Relaxed structures from a DFT study of C2H2 adsorbed on bare NiAl(110)

They can include metastable forms and reference structures, such as a clean host or a free molecule. Learned potentials proposed many of the starting structures, and made any amorphous part.

A slab (Al32C2H2Ni32), relaxed in rev-vdW-DF2 with the first 32 atoms held:
68
Lattice="11.5225 0 0 -5.7612 8.1476 0 0 0 27.2187" pbc="T T F"
Al 1.441 0 5.04
Al 4.321 0 5.04
Al 7.202 0 5.04
Al 10.082 0 5.04
Ni 0 2.037 5.04
Ni 2.88 2.037 5.04
Ni 5.761 2.037 5.04
Ni 8.641 2.037 5.04
Al -1.441 4.074 5.04
Al 1.441 4.074 5.04
Al 4.321 4.074 5.04
Al 7.202 4.074 5.04
Ni -2.88 6.111 5.04
Ni 0 6.111 5.04
Ni 2.88 6.111 5.04
Ni 5.761 6.111 5.04
Ni 0 0 7.078
Ni 2.88 0 7.078
Ni 5.761 0 7.078
Ni 8.641 0 7.078
Al -1.441 2.037 7.078
Al 1.441 2.037 7.078
Al 4.321 2.037 7.078
Al 7.202 2.037 7.078
Ni -2.88 4.074 7.078
Ni 0 4.074 7.078
Ni 2.88 4.074 7.078
Ni 5.761 4.074 7.078
Al -4.321 6.111 7.078
Al -1.441 6.111 7.078
Al 1.441 6.111 7.078
Al 4.321 6.111 7.078
Al 4.321 0 9.113
Ni -0.019 2.033 9.096
Ni 2.873 2.026 9.072
Ni 5.771 2.032 9.077
Ni 8.66 2.037 9.093
Al -1.439 4.095 9.094
Al 1.44 4.074 9.081
Al 4.319 4.053 9.094
Al 7.202 4.074 9.079
Ni -2.891 6.116 9.077
Ni 0.007 6.122 9.072
Ni 2.9 6.115 9.096
Ni 5.743 6.111 9.093
Al 7.233 0.002 9.174
Al 10.082 0 9.178
Al -4.352 8.146 9.175
Ni 0.023 4.095 11.003
Ni 2.857 4.053 11.003
Ni 5.784 4.054 10.995
Ni 8.619 4.094 10.995
Ni 2.916 0.003 11.053
Ni -0.036 8.145 11.053
Al 1.467 2.048 11.224
Al 4.326 2.045 11.239
Al 7.176 2.049 11.231
Al -1.444 2.146 11.164
Al 4.325 6.003 11.163
Al -4.295 6.099 11.231
Al -1.445 6.104 11.239
Al 1.413 6.1 11.225
Ni 0.099 0.001 11.31
Ni 8.543 -0.001 11.309
C 10.086 0.7 12.567
C 4.317 7.447 12.567
H 10.093 1.204 13.547
H 4.309 6.944 13.547

A slab (Al32C2H2Ni32), relaxed in vdW-DF2 with the first 32 atoms held:
68
Lattice="11.7522 0 0 -5.8761 8.3101 0 0 0 27.7614" pbc="T T F"
Al 1.469 0 5.141
Al 4.407 0 5.141
Al 7.346 0 5.141
Al 10.283 0 5.141
Ni 0 2.078 5.141
Ni 2.938 2.078 5.141
Ni 5.876 2.078 5.141
Ni 8.814 2.078 5.141
Al -1.469 4.155 5.141
Al 1.469 4.155 5.141
Al 4.407 4.155 5.141
Al 7.346 4.155 5.141
Ni -2.938 6.233 5.141
Ni 0 6.233 5.141
Ni 2.938 6.233 5.141
Ni 5.876 6.233 5.141
Ni 0 0 7.219
Ni 2.938 0 7.219
Ni 5.876 0 7.219
Ni 8.814 0 7.219
Al -1.469 2.078 7.219
Al 1.469 2.078 7.219
Al 4.407 2.078 7.219
Al 7.346 2.078 7.219
Ni -2.938 4.155 7.219
Ni 0 4.155 7.219
Ni 2.938 4.155 7.219
Ni 5.876 4.155 7.219
Al -4.407 6.233 7.219
Al -1.469 6.233 7.219
Al 1.469 6.233 7.219
Al 4.407 6.233 7.219
Ni 2.934 2.075 9.234
Ni 5.882 2.081 9.242
Ni -2.944 6.229 9.242
Ni 0.004 6.235 9.234
Al 4.407 0 9.298
Ni -0.02 2.063 9.286
Ni 8.834 2.067 9.28
Al 4.405 4.141 9.279
Al -1.467 4.17 9.28
Al 1.469 4.155 9.275
Al 7.345 4.155 9.272
Ni 2.958 6.247 9.286
Ni 5.856 6.244 9.28
Al 7.361 0.002 9.36
Al 10.283 0 9.365
Al -4.424 8.308 9.36
Ni 0.008 4.156 11.241
Ni 2.93 4.155 11.24
Ni 5.886 4.154 11.229
Ni 8.805 4.156 11.229
Ni 2.997 0.003 11.293
Ni -0.059 8.307 11.293
Al -1.476 2.151 11.398
Al 4.414 6.159 11.398
Ni 0.226 0.004 11.542
Al 1.533 2.106 11.461
Al 4.412 2.096 11.472
Al 7.285 2.105 11.465
Al -4.347 6.206 11.465
Al -1.474 6.215 11.472
Al 1.405 6.204 11.461
Ni 2.712 8.307 11.541
C 10.286 0.702 12.797
C 4.404 7.609 12.797
H 10.291 1.173 13.786
H 4.398 7.137 13.786

A slab (Al32C2H2Ni32), relaxed in RPBE with the first 32 atoms held:
68
Lattice="11.6665 0 0 -5.8332 8.2494 0 0 0 27.5589" pbc="T T F"
Al 1.459 0 5.104
Al 4.375 0 5.104
Al 7.292 0 5.104
Al 10.208 0 5.104
Ni 0 2.063 5.104
Ni 2.916 2.063 5.104
Ni 5.833 2.063 5.104
Ni 8.749 2.063 5.104
Al -1.459 4.125 5.104
Al 1.459 4.125 5.104
Al 4.375 4.125 5.104
Al 7.292 4.125 5.104
Ni -2.916 6.188 5.104
Ni 0 6.188 5.104
Ni 2.916 6.188 5.104
Ni 5.833 6.188 5.104
Ni 0 0 7.166
Ni 2.916 0 7.166
Ni 5.833 0 7.166
Ni 8.749 0 7.166
Al -1.459 2.063 7.166
Al 1.459 2.063 7.166
Al 4.375 2.063 7.166
Al 7.292 2.063 7.166
Ni -2.916 4.125 7.166
Ni 0 4.125 7.166
Ni 2.916 4.125 7.166
Ni 5.833 4.125 7.166
Al -4.375 6.188 7.166
Al -1.459 6.188 7.166
Al 1.459 6.188 7.166
Al 4.375 6.188 7.166
Al 4.375 0 9.231
Ni -0.02 2.059 9.208
Ni 2.91 2.052 9.182
Ni 5.842 2.058 9.187
Ni 8.768 2.062 9.204
Al -1.457 4.144 9.213
Al 1.458 4.125 9.202
Al 4.373 4.105 9.213
Al 7.292 4.125 9.199
Ni -2.926 6.192 9.187
Ni 0.007 6.198 9.182
Ni 2.936 6.191 9.208
Ni 5.815 6.187 9.204
Al 7.322 0.002 9.294
Al 10.208 0 9.292
Al -4.406 8.248 9.294
Ni 5.853 4.11 11.145
Ni 8.73 4.14 11.145
Ni 2.953 0.003 11.204
Ni 0.019 4.141 11.154
Ni 2.898 4.109 11.154
Ni -0.037 8.247 11.204
Al 1.488 2.074 11.341
Al 7.263 2.073 11.346
Al -1.462 2.151 11.3
Al 4.379 6.099 11.299
Al -4.347 6.177 11.346
Al 1.428 6.176 11.341
Al 4.38 2.071 11.357
Al -1.463 6.179 11.357
Ni 0.095 0.002 11.467
Ni 2.822 8.248 11.467
C 10.211 0.704 12.734
C 4.372 7.546 12.734
H 10.217 1.21 13.711
H 4.365 7.04 13.71
